Relaxed structures: Cmcm SrSn(010) on Im-3m V(110)

3 cells of SrSn(010) on 11 of V(110), with [100] along [1-13]; the film is strained by +3.5% and −2.6% in the plane and −0.1% along its normal. The learned potential PET-MAD placed the film on the substrate, for up to three pairs of terminations. DFT then relaxed up to 6 Å on each side of the interface, with the rest of the substrate held and the rest of the film rigid, and the same atoms of each slab alone.

The interface (12 Sn, 12 Sr and 66 V atoms), relaxed in r2SCAN+rVV10:
90
Lattice="0.8599 4.8645 0 -13.7589 2.4322 0 0 0 35.84" pbc="T T F"
V -4.297 1.204 7.022
V -1.717 1.204 7.022
V -12.896 3.636 7.022
V -10.317 3.636 7.022
V -7.737 3.636 7.022
V -5.157 3.636 7.022
V -2.577 3.636 7.022
V 0.003 3.636 7.022
V -11.177 6.069 7.022
V -8.597 6.069 7.022
V -6.017 6.069 7.022
V -11.178 2.423 8.987
V -8.599 2.423 8.987
V -6.019 2.423 8.987
V -3.439 2.423 8.987
V -0.859 2.423 8.987
V -12.038 4.855 8.987
V -9.459 4.855 8.987
V -6.879 4.855 8.987
V -4.299 4.855 8.987
V -1.719 4.855 8.987
V -12.898 7.288 8.987
V -4.3 1.214 11.121
V -1.721 1.214 11.121
V -12.9 3.647 11.121
V -10.32 3.647 11.121
V -7.74 3.647 11.121
V -5.16 3.647 11.121
V -2.58 3.647 11.121
V -0.001 3.647 11.121
V -11.18 6.079 11.121
V -8.6 6.079 11.121
V -6.02 6.079 11.121
V -0.007 0.015 13.194
V -11.178 2.418 13.213
V -8.609 2.445 13.202
V -6 2.416 13.184
V -3.435 2.447 13.223
V -0.869 2.435 13.201
V -12.046 4.875 13.195
V -9.465 4.863 13.181
V -6.873 4.856 13.182
V -4.273 4.862 13.192
V -1.704 4.855 13.223
V -6.843 1.238 15.253
V -12.921 3.627 15.291
V -7.754 3.627 15.255
V -0.012 3.649 15.32
V -10.313 3.652 15.339
V -5.127 3.652 15.3
V -2.574 3.653 15.33
V -11.157 6.093 15.283
V -8.602 6.07 15.323
V -4.278 1.209 15.355
V -1.718 1.234 15.358
V -6.848 4.851 17.033
V -12.054 4.875 17.084
V -3.512 2.456 17.333
V -1.647 4.867 17.294
V -13.753 2.443 17.424
V -11.167 2.375 17.362
V -6.02 2.406 17.386
V -8.567 2.475 17.355
V -0.862 2.421 17.459
V -9.441 4.848 17.5
V -4.276 4.887 17.468
Sr -6.95 4.516 19.947
Sn -5.099 1.608 20.022
Sn -9.803 2.527 19.968
Sr -11.781 5.365 19.988
Sn -0.664 0.945 20.09
Sr -2.43 3.714 20.126
Sn -7.513 2.105 22.236
Sn -2.901 1.288 22.327
Sn -12.019 2.905 22.258
Sr -9.332 4.939 22.938
Sr -0.142 3.316 22.978
Sr -4.79 4.125 22.96
Sr -2.891 1.291 25.695
Sr -7.477 2.102 25.695
Sr -12.064 2.912 25.695
Sn -0.167 3.322 26.407
Sn -4.754 4.133 26.407
Sn -9.34 4.943 26.407
Sn -2.461 3.718 28.333
Sn -7.047 4.529 28.333
Sn -11.633 5.34 28.333
Sr -0.595 0.886 28.857
Sr -5.181 1.696 28.857
Sr -9.767 2.507 28.857

The strained slab of Cmcm SrSn(010) alone (12 Sn and 12 Sr atoms), relaxed in r2SCAN+rVV10:
24
Lattice="0.8599 4.8645 0 -13.7589 2.4322 0 0 0 22.4" pbc="T T F"
Sr -2.453 3.719 6.667
Sr -7.039 4.53 6.667
Sr -11.625 5.341 6.667
Sn -0.59 0.881 7.226
Sn -5.176 1.692 7.226
Sn -9.762 2.503 7.226
Sn -2.883 1.287 9.129
Sn -7.469 2.098 9.129
Sn -12.055 2.908 9.129
Sr -0.16 3.313 9.816
Sr -4.746 4.124 9.816
Sr -9.332 4.935 9.816
Sr -2.881 1.287 12.564
Sr -7.468 2.098 12.564
Sr -12.054 2.908 12.564
Sn -0.158 3.318 13.276
Sn -4.744 4.129 13.276
Sn -9.33 4.939 13.276
Sn -2.451 3.714 15.202
Sn -7.037 4.525 15.202
Sn -11.624 5.336 15.202
Sr -0.585 0.882 15.726
Sr -5.171 1.693 15.726
Sr -9.758 2.503 15.726
